Relaxed structures: P4/nmm ZrSiS(001) on P4/mmm FePt(100)

4 cells of ZrSiS(001) on 5 of FePt(100), with [100] along [001]; the film is strained by +4.7% and −3.8% in the plane and −0.1% along its normal. The learned potential PET-MAD placed the film on the substrate, for up to three pairs of terminations. DFT then relaxed up to 6 Å on each side of the interface, with the rest of the substrate held and the rest of the film rigid, and the same atoms of each slab alone.

The interface (25 Fe, 25 Pt, 16 S, 16 Si and 16 Zr atoms), relaxed in r2SCAN+rVV10:
98
Lattice="0 3.7091 0 -13.636 0 0 0 0 43.2" pbc="T T F"
Pt -12.272 1.855 7.362
Pt -9.545 1.855 7.362
Pt -6.818 1.855 7.362
Pt -4.091 1.855 7.362
Pt -1.364 1.855 7.362
Fe -10.909 0 8.725
Fe -8.182 0 8.725
Fe -5.454 0 8.725
Fe -2.727 0 8.725
Fe 0 0 8.725
Pt -12.272 1.855 10.089
Pt -9.545 1.855 10.089
Pt -6.818 1.855 10.089
Pt -4.091 1.855 10.089
Pt -1.364 1.855 10.089
Fe -10.909 0 11.452
Fe -8.182 0 11.452
Fe -5.454 0 11.452
Fe -2.727 0 11.452
Fe 0 0 11.452
Pt -12.272 1.855 12.816
Pt -9.545 1.855 12.816
Pt -6.818 1.855 12.816
Pt -4.091 1.855 12.816
Pt -1.364 1.855 12.816
Fe -10.909 0 14.18
Fe -8.182 0 14.18
Fe -5.454 0 14.18
Fe -2.727 0 14.18
Fe 0 0 14.18
Pt -12.271 1.855 15.531
Pt -9.542 1.855 15.525
Pt -6.818 1.855 15.521
Pt -4.093 1.855 15.524
Pt -1.365 1.855 15.531
Fe -13.634 0.001 16.867
Fe -10.89 0.001 16.873
Fe -8.17 0.001 16.895
Fe -5.461 0.001 16.894
Fe -2.749 0.001 16.874
Pt -12.263 1.856 18.278
Pt -9.523 1.857 18.271
Pt -6.816 1.856 18.264
Pt -4.111 1.856 18.271
Pt -1.372 1.856 18.275
Fe -10.904 0.002 19.398
Fe -2.728 0.002 19.397
Fe -0.001 0.001 19.409
Fe -8.165 3.709 19.483
Fe -5.468 3.708 19.494
S -6.83 0.013 21.528
S -10.217 0.013 21.608
S -3.447 0.013 21.601
S -0.014 0.014 21.697
Zr -11.935 1.869 22.576
Zr -8.523 1.87 22.584
Zr -5.138 1.87 22.584
Zr -1.728 1.869 22.576
Si -11.94 0.015 24.7
Si -8.531 0.015 24.693
Si -5.13 0.015 24.693
Si -1.722 0.015 24.7
Si -10.229 1.87 24.742
Si -6.83 1.87 24.743
Si -3.433 1.87 24.742
Si -0.013 1.87 24.743
Zr -10.24 0.015 26.907
Zr -6.831 0.015 26.907
Zr -3.422 0.015 26.907
Zr -0.013 0.015 26.907
S -11.944 1.87 27.783
S -8.536 1.87 27.783
S -5.127 1.87 27.783
S -1.717 1.87 27.783
S -10.238 0.015 29.766
S -6.829 0.015 29.766
S -3.42 0.015 29.766
S -0.011 0.015 29.766
Zr -11.943 1.869 30.642
Zr -8.534 1.869 30.642
Zr -5.125 1.869 30.642
Zr -1.716 1.869 30.642
Si -11.944 0.015 32.785
Si -8.535 0.015 32.785
Si -5.126 0.015 32.785
Si -1.717 0.015 32.785
Si -10.238 1.872 32.82
Si -6.829 1.872 32.82
Si -3.42 1.872 32.82
Si -0.011 1.872 32.82
Zr -10.236 0.018 34.963
Zr -6.827 0.018 34.963
Zr -3.418 0.018 34.963
Zr -0.009 0.018 34.963
S -11.94 1.873 35.903
S -8.531 1.873 35.903
S -5.122 1.873 35.903
S -1.713 1.873 35.903

The strained slab of P4/nmm ZrSiS(001) alone (16 S, 16 Si and 16 Zr atoms), relaxed in r2SCAN+rVV10:
48
Lattice="0 3.7091 0 -13.636 0 0 0 0 28" pbc="T T F"
S -10.233 0.024 6.811
S -6.824 0.024 6.811
S -3.415 0.024 6.811
S -0.007 0.024 6.811
Zr -11.938 1.878 7.777
Zr -8.529 1.878 7.777
Zr -5.12 1.878 7.777
Zr -1.711 1.878 7.777
Si -11.938 0.024 9.932
Si -8.529 0.024 9.932
Si -5.12 0.024 9.932
Si -1.711 0.024 9.932
Si -10.233 1.878 9.962
Si -6.824 1.878 9.962
Si -3.416 1.878 9.962
Si -0.006 1.878 9.962
Zr -10.233 0.024 12.138
Zr -6.824 0.024 12.138
Zr -3.415 0.024 12.138
Zr -0.006 0.024 12.138
S -11.938 1.878 13.014
S -8.529 1.878 13.014
S -5.12 1.878 13.014
S -1.711 1.878 13.014
S -10.232 0.023 14.998
S -6.823 0.023 14.998
S -3.414 0.023 14.998
S -0.005 0.023 14.998
Zr -11.936 1.877 15.873
Zr -8.527 1.877 15.873
Zr -5.118 1.877 15.873
Zr -1.709 1.877 15.873
Si -11.937 0.023 18.016
Si -8.528 0.023 18.016
Si -5.119 0.023 18.016
Si -1.71 0.023 18.016
Si -10.232 1.881 18.051
Si -6.822 1.881 18.051
Si -3.413 1.881 18.051
Si -0.004 1.881 18.051
Zr -10.229 0.026 20.195
Zr -6.82 0.026 20.195
Zr -3.411 0.026 20.195
Zr -0.002 0.026 20.195
S -11.934 1.881 21.135
S -8.524 1.881 21.135
S -5.115 1.881 21.135
S -1.706 1.881 21.135

The interface (25 Fe, 25 Pt, 16 S, 16 Si and 16 Zr atoms), relaxed in r2SCAN+rVV10:
98
Lattice="0 3.7091 0 -13.636 0 0 0 0 43.2" pbc="T T F"
Fe -10.909 0 7.361
Fe -8.182 0 7.361
Fe -5.454 0 7.361
Fe -2.727 0 7.361
Fe 0 0 7.361
Pt -12.272 1.855 8.725
Pt -9.545 1.855 8.725
Pt -6.818 1.855 8.725
Pt -4.091 1.855 8.725
Pt -1.364 1.855 8.725
Fe -10.909 0 10.088
Fe -8.182 0 10.088
Fe -5.454 0 10.088
Fe -2.727 0 10.088
Fe 0 0 10.088
Pt -12.272 1.855 11.452
Pt -9.545 1.855 11.452
Pt -6.818 1.855 11.452
Pt -4.091 1.855 11.452
Pt -1.364 1.855 11.452
Fe -10.909 0 12.815
Fe -8.182 0 12.815
Fe -5.454 0 12.815
Fe -2.727 0 12.815
Fe 0 0 12.815
Pt -12.272 1.855 14.179
Pt -9.545 1.855 14.179
Pt -6.818 1.855 14.179
Pt -4.091 1.855 14.179
Pt -1.364 1.855 14.179
Fe -8.188 0.004 15.502
Fe -5.454 0.009 15.501
Fe -2.721 0.004 15.502
Fe -13.632 3.707 15.501
Fe -10.913 3.707 15.501
Pt -12.272 1.839 16.901
Pt -9.548 1.848 16.896
Pt -1.36 1.849 16.896
Pt -6.821 1.874 16.876
Pt -4.088 1.875 16.876
Fe -8.145 0.029 18.246
Fe -5.453 0.038 18.233
Fe -2.765 0.029 18.246
Fe -10.894 0.017 18.277
Fe -0.015 0.017 18.276
Pt -4.11 1.85 19.614
Pt -12.273 1.898 19.593
Pt -9.503 1.912 19.602
Pt -6.798 1.853 19.614
Pt -1.406 1.913 19.602
S -5.462 2.711 21.551
S -12.278 2.827 21.704
S -8.916 2.795 21.674
S -2.006 2.794 21.673
Zr -10.58 0.993 22.535
Zr -7.166 0.964 22.493
Zr -3.755 0.964 22.493
Zr -0.342 0.993 22.535
Si -8.86 0.946 24.719
Si -5.461 0.937 24.703
Si -2.062 0.946 24.719
Si -12.279 0.953 24.732
Si -10.572 2.812 24.689
Si -7.16 2.8 24.664
Si -3.761 2.799 24.664
Si -0.349 2.812 24.689
Zr -12.279 2.799 26.892
Zr -8.87 2.799 26.892
Zr -5.461 2.799 26.892
Zr -2.052 2.799 26.892
S -10.574 0.945 27.768
S -7.165 0.945 27.768
S -3.756 0.945 27.768
S -0.347 0.945 27.768
S -12.277 2.799 29.752
S -8.868 2.799 29.752
S -5.459 2.799 29.752
S -2.05 2.799 29.752
Zr -10.572 0.944 30.627
Zr -7.163 0.944 30.627
Zr -3.755 0.944 30.627
Zr -0.345 0.944 30.627
Si -12.277 0.947 32.806
Si -8.868 0.947 32.806
Si -5.459 0.947 32.806
Si -2.05 0.947 32.806
Si -10.574 2.799 32.77
Si -7.165 2.799 32.77
Si -3.756 2.799 32.77
Si -0.347 2.799 32.77
Zr -12.275 2.802 34.949
Zr -8.866 2.802 34.949
Zr -5.457 2.802 34.949
Zr -2.048 2.802 34.949
S -10.57 0.947 35.889
S -7.161 0.947 35.889
S -3.752 0.947 35.889
S -0.343 0.947 35.889
